Relaxed point defects in Hf5ZrN6 (C2/m)

Each is one defect in a periodic cell, named by the atoms that it adds and removes. Nearby atoms may have rearranged, and its site needn't be the most stable one. Unless it was free, the lattice is the bulk crystal's, which may come from another functional.

Ir in place of one Zr atom (Hf30IrN36Zr5), relaxed in r2SCAN:
72
Lattice="0 9.6217 0 8.3328 -4.8108 -0.0039 3.697 0 -10.4764" pbc="T T T"
Hf 11.969 -1.605 -10.443
Hf 9.269 -0.013 -10.421
Hf 12.01 1.591 -10.426
N 4.76 4.727 -9.366
N 10.037 1.681 -9.259
N 10.096 -1.706 -9.223
N 7.418 0.003 -9.182
N 4.605 1.633 -9.169
N 7.37 3.16 -9.179
N 10.232 4.794 -9.156
N 7.397 6.455 -9.194
N 4.635 8.033 -9.198
Hf 11.093 -3.161 -7.857
Hf 8.394 -1.56 -7.858
Hf 8.361 1.568 -7.854
Hf 11.107 3.143 -7.872
Zr 8.32 4.794 -7.89
Ir 3.476 5.232 -7.878
Hf 5.664 6.477 -7.857
Zr 5.552 0.007 -7.829
Hf 5.501 3.248 -7.842
N 3.647 -0.008 -6.554
N 9.263 -3.198 -6.534
N 6.501 -1.631 -6.517
N 9.128 -0.023 -6.496
N 6.479 1.657 -6.542
N 3.699 3.037 -6.456
N 9.273 3.181 -6.542
N 6.487 4.817 -6.514
N 3.694 6.572 -6.354
Hf 10.179 -1.574 -5.276
Hf 10.147 1.546 -5.275
Hf 4.591 4.794 -5.32
Hf 7.403 -3.209 -5.225
Hf 4.629 -1.552 -5.183
Hf 7.348 -0.003 -5.201
Hf 4.634 1.551 -5.18
Hf 7.402 3.2 -5.238
Hf 1.859 9.612 -5.234
N 2.736 1.635 -3.957
N 5.525 3.207 -3.974
N 2.808 4.807 -3.963
N 8.348 4.804 -3.966
N 5.531 6.42 -3.964
N 8.312 -1.635 -3.942
N 5.574 -0.021 -3.89
N 8.315 1.628 -3.937
N 2.734 7.974 -3.943
Hf 3.698 3.198 -2.655
Hf 6.469 -1.596 -2.594
Zr 3.689 0.008 -2.606
Zr 9.244 -0.011 -2.628
Hf 0.926 1.579 -2.624
Hf 6.463 1.585 -2.61
Hf 9.25 3.228 -2.617
Zr 6.475 4.805 -2.601
Hf 3.701 6.402 -2.646
N 4.562 4.792 -1.357
N 7.425 -3.167 -1.294
N 4.645 -1.628 -1.283
N 1.813 -0.003 -1.271
N 7.377 0.008 -1.267
N 4.641 1.624 -1.275
N 7.435 3.144 -1.276
N 1.851 3.174 -1.302
N 1.844 6.435 -1.295
Hf 5.543 3.257 -0.055
Hf 2.784 -1.6 -0.015
Hf 2.773 1.604 -0.003
Hf 2.814 4.804 -0.046
Hf 8.315 4.816 -0.007
Hf 5.528 6.35 -0.043
